Relaxed surfaces of RuPdSbTe3 (P21)

Miller indices refer to the conventional cell with roughly a = 6.5 Å, b = 6.5 Å, c = 6.5 Å, beta = 90.1°. A slab's termination, or an adsorbate's site, needn't be the most stable one. Unless it was free, the lattice is the bulk crystal's, which may come from another functional.

A (001) slab (4 Pd, 4 Ru, 4 Sb and 12 Te atoms), relaxed in r2SCAN:
24
Lattice="6.5199 0 0 0 6.5577 0 0 0 25.9003" pbc="T T F"
Te 0.921 4.129 7.293
Te 4.261 5.606 7.256
Pd 3.31 3.274 8.229
Ru 6.506 6.454 8.252
Sb 5.742 2.364 8.745
Te 2.463 0.725 8.818
Te 5.636 5.747 10.487
Sb 2.365 4.126 10.591
Pd 6.449 3.252 11.278
Ru 3.23 6.496 11.303
Te 4.008 2.375 12.097
Te 0.826 0.735 12.182
Te 4.086 5.723 13.719
Te 0.748 4.083 13.803
Pd 3.189 3.206 14.622
Ru 6.49 6.52 14.597
Sb 5.625 2.332 15.31
Te 2.376 0.711 15.414
Te 5.723 5.733 17.082
Sb 2.482 4.095 17.156
Ru 3.246 0.005 17.648
Pd 0.05 3.184 17.671
Te 1.001 0.852 18.645
Te 4.181 2.329 18.607

A (001) slab with OH added as an adsorbate (1 H, 1 O, 4 Pd, 4 Ru, 4 Sb and 12 Te atoms), relaxed in r2SCAN with the first 12 atoms held:
26
Lattice="6.5199 0 0 0 6.5577 0 0 0 25.9003" pbc="T T F"
Te 0.921 4.129 6.043
Te 4.261 5.606 6.006
Pd 3.31 3.274 6.979
Ru 6.506 6.454 7.002
Sb 5.742 2.364 7.495
Te 2.463 0.725 7.568
Te 5.636 5.747 9.237
Sb 2.365 4.126 9.341
Pd 6.449 3.252 10.028
Ru 3.23 6.496 10.053
Te 4.008 2.375 10.847
Te 0.826 0.735 10.932
Te 4.065 5.736 12.48
Te 0.725 4.084 12.561
Ru 6.482 6.52 13.348
Pd 3.172 3.201 13.36
Sb 5.596 2.32 14.064
Te 2.377 0.698 14.202
Te 5.72 5.725 15.799
Sb 2.461 4.029 15.871
Pd 0.013 3.151 16.416
Ru 3.233 6.499 16.485
Te 0.932 0.795 17.427
Te 4.145 2.329 17.373
O 3.799 5.625 18.237
H 3.066 5.567 18.86

A (001) slab with OH added as an adsorbate (1 H, 1 O, 4 Pd, 4 Ru, 4 Sb and 12 Te atoms), relaxed in r2SCAN with the first 12 atoms held:
26
Lattice="6.5199 0 0 0 6.5577 0 0 0 25.9003" pbc="T T F"
Te 0.921 4.129 6.043
Te 4.261 5.606 6.006
Pd 3.31 3.274 6.979
Ru 6.506 6.454 7.002
Sb 5.742 2.364 7.495
Te 2.463 0.725 7.568
Te 5.636 5.747 9.237
Sb 2.365 4.126 9.341
Pd 6.449 3.252 10.028
Ru 3.23 6.496 10.053
Te 4.008 2.375 10.847
Te 0.826 0.735 10.932
Te 4.007 5.752 12.524
Te 0.698 4.127 12.636
Pd 3.142 3.221 13.256
Ru 6.407 0.03 13.36
Sb 5.522 2.405 14.063
Te 2.272 0.819 14.182
Te 5.536 5.914 15.852
Ru 3.107 0.292 16.494
Pd 6.337 3.4 16.477
Sb 2.14 4.494 16.937
Te 0.805 1.115 17.416
Te 4.057 2.474 17.516
O 1.75 4.872 18.861
H 1.439 4.082 19.322

A (001) slab with O2H added as an adsorbate (1 H, 2 O, 4 Pd, 4 Ru, 4 Sb and 12 Te atoms), relaxed in r2SCAN with the first 12 atoms held:
27
Lattice="6.5199 0 0 0 6.5577 0 0 0 25.9003" pbc="T T F"
Te 0.921 4.129 6.043
Te 4.261 5.606 6.006
Pd 3.31 3.274 6.979
Ru 6.506 6.454 7.002
Sb 5.742 2.364 7.495
Te 2.463 0.725 7.568
Te 5.636 5.747 9.237
Sb 2.365 4.126 9.341
Pd 6.449 3.252 10.028
Ru 3.23 6.496 10.053
Te 4.008 2.375 10.847
Te 0.826 0.735 10.932
Te 4.063 5.736 12.481
Te 0.727 4.087 12.558
Ru 6.478 6.516 13.345
Pd 3.175 3.205 13.366
Sb 5.6 2.319 14.055
Te 2.371 0.707 14.196
Te 5.715 5.725 15.792
Sb 2.441 4.039 15.882
Pd 0.008 3.146 16.407
Ru 3.218 6.492 16.506
Te 0.913 0.806 17.43
Te 4.141 2.339 17.358
O 3.812 5.77 18.27
O 2.725 5.138 18.993
H 3.23 4.63 19.643

A (100) slab (4 Pd, 4 Ru, 4 Sb and 12 Te atoms), relaxed in r2SCAN with the first 12 atoms held:
24
Lattice="6.508 0 0 0 6.5199 0 0 0 25.9172" pbc="T T F"
Te 5.853 4.166 5.997
Te 2.58 5.611 5.988
Ru 1.636 3.307 6.903
Ru 4.884 6.463 6.877
Te 0.798 0.85 7.378
Te 4.062 2.403 7.368
Sb 0.889 4.07 9.17
Te 4.143 5.71 9.158
Pd 4.974 3.252 10.044
Pd 1.635 6.512 10.013
Sb 5.719 0.81 10.888
Te 2.465 2.45 10.9
Te 5.807 4.088 12.566
Te 2.534 5.656 12.566
Ru 1.694 3.244 13.312
Ru 4.951 6.506 13.269
Te 4.09 2.371 14.036
Te 0.806 0.872 14.052
Sb 1.106 4.022 15.827
Te 4.384 5.737 15.853
Pd 1.881 0.05 16.387
Pd 5.159 3.197 16.41
Sb 6.132 0.98 17.379
Te 2.775 2.394 17.477

A (100) slab (4 Pd, 4 Ru, 4 Sb and 12 Te atoms), relaxed in r2SCAN with the first 12 atoms held:
24
Lattice="6.508 0 0 0 6.5199 0 0 0 25.9172" pbc="T T F"
Te 2.765 2.406 5.912
Sb 6.129 0.982 6.014
Pd 1.88 0.054 7.008
Pd 5.158 3.209 6.973
Sb 1.102 4.025 7.581
Te 4.384 5.747 7.555
Te 0.831 0.847 9.344
Te 4.093 2.386 9.32
Ru 1.679 3.255 10.083
Ru 4.962 6.515 10.136
Te 5.81 4.107 10.875
Te 2.549 5.646 10.9
Sb 5.73 0.839 12.507
Te 2.468 2.456 12.514
Pd 1.635 0.005 13.401
Pd 4.96 3.269 13.391
Sb 0.892 4.083 14.219
Te 4.165 5.738 14.229
Te 0.806 0.868 16.02
Te 4.069 2.423 16.03
Ru 1.642 3.326 16.49
Ru 4.893 6.483 16.517
Te 5.861 4.187 17.396
Te 2.589 5.629 17.405

A (100) slab with OH added as an adsorbate (1 H, 1 O, 4 Pd, 4 Ru, 4 Sb and 12 Te atoms), relaxed in r2SCAN with the first 12 atoms held:
26
Lattice="6.508 0 0 0 6.5199 0 0 0 25.9172" pbc="T T F"
Te 5.853 4.166 5.997
Te 2.58 5.611 5.988
Ru 1.636 3.307 6.903
Ru 4.884 6.463 6.877
Te 0.798 0.85 7.378
Te 4.062 2.403 7.368
Sb 0.889 4.07 9.17
Te 4.143 5.71 9.158
Pd 4.974 3.252 10.044
Pd 1.635 6.512 10.013
Sb 5.719 0.81 10.888
Te 2.465 2.45 10.9
Te 2.539 5.647 12.55
Te 5.81 4.074 12.575
Ru 1.693 3.238 13.299
Ru 4.956 6.491 13.267
Te 0.836 0.854 14.007
Te 4.084 2.355 14.036
Sb 1.109 3.993 15.874
Te 4.351 5.661 15.855
Pd 5.146 3.164 16.482
Pd 1.934 6.483 16.508
Sb 6.154 0.913 17.258
Te 2.765 2.343 17.534
O 5.746 0.488 19.134
H 5.075 1.081 19.494

A (100) slab with OH added as an adsorbate (1 H, 1 O, 4 Pd, 4 Ru, 4 Sb and 12 Te atoms), relaxed in r2SCAN with the first 12 atoms held:
26
Lattice="6.508 0 0 0 6.5199 0 0 0 25.9172" pbc="T T F"
Te 2.765 2.406 5.912
Sb 6.129 0.982 6.014
Pd 1.88 0.054 7.008
Pd 5.158 3.209 6.973
Sb 1.102 4.025 7.581
Te 4.384 5.747 7.555
Te 0.831 0.847 9.344
Te 4.093 2.386 9.32
Ru 1.679 3.255 10.083
Ru 4.962 6.515 10.136
Te 5.81 4.107 10.875
Te 2.549 5.646 10.9
Sb 5.712 0.813 12.513
Te 2.45 2.44 12.504
Pd 4.939 3.253 13.384
Pd 1.639 6.504 13.407
Sb 0.864 4.064 14.227
Te 4.168 5.726 14.238
Te 0.817 0.832 15.949
Te 4.066 2.438 15.973
Ru 1.624 3.303 16.479
Ru 4.881 6.485 16.583
Te 5.835 4.102 17.442
Te 2.531 5.636 17.446
O 5.447 0.691 18.404
H 4.672 0.899 18.937

A (100) slab with O2H added as an adsorbate (1 H, 2 O, 4 Pd, 4 Ru, 4 Sb and 12 Te atoms), relaxed in r2SCAN with the first 12 atoms held:
27
Lattice="6.508 0 0 0 6.5199 0 0 0 25.9172" pbc="T T F"
Te 2.765 2.406 5.912
Sb 6.129 0.982 6.014
Pd 1.88 0.054 7.008
Pd 5.158 3.209 6.973
Sb 1.102 4.025 7.581
Te 4.384 5.747 7.555
Te 0.831 0.847 9.344
Te 4.093 2.386 9.32
Ru 1.679 3.255 10.083
Ru 4.962 6.515 10.136
Te 5.81 4.107 10.875
Te 2.549 5.646 10.9
Sb 5.714 0.812 12.515
Te 2.446 2.441 12.504
Pd 4.941 3.25 13.386
Pd 1.637 6.508 13.415
Sb 0.868 4.064 14.223
Te 4.17 5.724 14.24
Te 0.817 0.823 15.976
Te 4.059 2.444 15.965
Ru 1.625 3.297 16.475
Ru 4.885 6.493 16.613
Te 5.835 4.109 17.436
Te 2.532 5.602 17.448
O 5.089 0.746 18.449
O 6.388 0.485 19.036
H 6.353 1.079 19.799

A (100) slab with O2H added as an adsorbate (1 H, 2 O, 4 Pd, 4 Ru, 4 Sb and 12 Te atoms), relaxed in r2SCAN with the first 12 atoms held:
27
Lattice="6.508 0 0 0 6.5199 0 0 0 25.9172" pbc="T T F"
Te 5.853 4.166 5.997
Te 2.58 5.611 5.988
Ru 1.636 3.307 6.903
Ru 4.884 6.463 6.877
Te 0.798 0.85 7.378
Te 4.062 2.403 7.368
Sb 0.889 4.07 9.17
Te 4.143 5.71 9.158
Pd 4.974 3.252 10.044
Pd 1.635 6.512 10.013
Sb 5.719 0.81 10.888
Te 2.465 2.45 10.9
Te 5.806 4.076 12.573
Te 2.534 5.652 12.552
Ru 1.691 3.245 13.292
Ru 4.951 6.493 13.261
Te 0.829 0.861 14.014
Te 4.078 2.357 14.035
Te 4.344 5.66 15.846
Sb 1.114 3.989 15.873
Pd 5.141 3.166 16.485
Pd 1.935 6.483 16.521
Sb 6.136 0.909 17.234
Te 2.766 2.353 17.546
O 5.456 0.563 19.093
H 5.06 5.288 19.528
O 5.908 5.752 19.471
